Relaxed surfaces of B2AsP (P3m1)

Miller indices refer to the conventional cell with roughly a = 3.3 Å, c = 5.4 Å. A slab's termination, or an adsorbate's site, needn't be the most stable one. Unless it was free, the lattice is the bulk crystal's, which may come from another functional.

A (10-10) slab (6 As, 12 B and 6 P atoms), relaxed in r2SCAN+rVV10 with the first 8 atoms held:
24
Lattice="3.2729 0 0 0 5.4304 0 0 0 28.9967" pbc="T T F"
B 1.636 0.01 12.609
As 1.636 2.098 12.609
B 0 2.831 13.554
P 0 4.801 13.554
B 0 0.01 15.443
As 0 2.098 15.443
B 1.636 2.831 16.388
P 1.636 4.801 16.388
As 1.636 2.084 6.819
B 1.636 0.209 7.35
B 0 2.808 7.813
P 0 4.774 7.882
As 0 2.104 9.744
B 0 0.024 9.813
B 1.636 2.826 10.708
P 1.636 4.796 10.729
B 1.636 0.002 18.267
As 1.636 2.092 18.292
B 0 2.842 19.229
P 0 4.802 19.205
B 0 5.429 21.102
As 0 2.063 21.19
B 1.636 3 21.752
P 1.636 4.8 21.998

A (11-20) slab (7 As, 14 B and 7 P atoms), relaxed in r2SCAN+rVV10:
28
Lattice="5.4304 0 0 0 5.6688 0 0 0 23.6986" pbc="T T F"
As 2.051 1.019 6.745
P 4.756 4.731 6.981
B 2.931 4.968 7.23
B 0.173 0.731 7.323
B 2.82 1.868 8.51
As 2.064 3.753 8.538
P 4.772 1.906 8.59
B 5.429 3.77 8.598
B 0 0.928 10.229
As 2.085 0.938 10.186
B 2.821 4.711 10.206
P 4.786 4.711 10.223
B 2.815 1.87 11.849
P 4.786 1.885 11.849
As 2.078 3.764 11.849
B 5.421 3.773 11.849
B 0 0.928 13.469
As 2.085 0.938 13.512
B 2.821 4.711 13.492
P 4.786 4.711 13.475
P 4.772 1.906 15.108
B 5.429 3.77 15.101
B 2.82 1.868 15.189
As 2.064 3.753 15.161
B 0.173 0.731 16.376
B 2.931 4.968 16.469
P 4.756 4.731 16.718
As 2.051 1.019 16.954

A (10-12) slab (14 As, 28 B and 14 P atoms), relaxed in r2SCAN+rVV10 with the first 18 atoms held:
56
Lattice="6.5457 0 0 0 7.8501 0 0 0 27.067" pbc="T T F"
As 0 2.479 11.639
As 3.273 2.479 11.639
B 1.636 6.838 12.092
B 4.909 6.838 12.092
P 0 5.713 12.284
P 3.273 5.713 12.284
B 1.636 2.304 12.822
B 4.909 2.304 12.822
As 1.636 0.432 13.6
As 4.909 0.432 13.6
B 0 4.791 14.053
B 3.273 4.791 14.053
P 1.636 3.667 14.245
P 4.909 3.667 14.245
B 0 0.257 14.783
B 3.273 0.257 14.783
As 0 6.235 15.56
As 3.273 6.235 15.56
As 0.025 6.345 7.449
As 3.248 6.345 7.449
B 4.069 0.288 7.474
B 5.75 0.288 7.474
P 3.357 1.879 8.358
P 6.462 1.879 8.358
B 1.636 2.744 8.488
B 4.909 2.956 8.549
B 1.636 6.416 8.741
B 4.909 6.534 8.751
As 1.636 4.486 9.615
As 4.909 4.606 9.655
B 0.005 0.989 10.208
B 3.268 0.989 10.208
P 1.636 7.696 10.277
P 4.909 7.741 10.338
B 0.007 4.373 10.843
B 3.266 4.373 10.843
B 1.636 2.759 15.991
B 4.909 2.754 16.002
P 0.004 1.648 16.177
P 3.269 1.648 16.177
B 1.636 6.044 16.729
B 4.909 6.049 16.782
As 1.636 4.156 17.529
As 4.909 4.11 17.594
B 0.036 0.787 17.938
B 3.237 0.787 17.938
P 1.636 7.507 18.045
P 4.909 7.583 18.111
B 0.03 3.903 18.78
B 3.243 3.903 18.78
B 1.636 6.297 19.508
B 4.909 6.306 19.504
As 0.325 2.027 19.608
As 2.948 2.027 19.608
P 0 5.453 20.052
P 3.273 5.453 20.052

A (11-21) slab (7 As, 14 B and 7 P atoms), relaxed in r2SCAN+rVV10 with the first 10 atoms held:
28
Lattice="5.6688 0 0 2.8344 5.6716 0 0 0 24.6362" pbc="T T F"
P 6.614 3.181 10.642
B 4.724 3.793 10.827
As 1.89 0.12 11.429
B 3.779 0.822 11.641
P 3.779 2.709 12.209
B 1.89 3.321 12.393
As 7.558 5.319 12.996
B 0.945 0.35 13.207
P 6.614 2.236 13.776
B 4.724 2.848 13.96
P 6.404 3.909 7.592
B 5.739 2.121 7.728
As 1.915 1.094 8.101
B 4.847 4.798 8.107
B 4.073 1.846 8.335
P 3.715 3.642 9.08
B 7.524 4.232 9.263
As 4.718 0.581 9.825
B 0.983 1.307 10.028
As 4.682 4.838 14.577
B 6.611 5.531 14.816
P 3.769 1.762 15.343
B 1.9 2.368 15.517
As 7.458 4.316 16.255
B 3.811 5.085 16.431
B 5.072 2.225 16.695
P 1.01 1.287 16.91
As 5.167 4.008 17.641
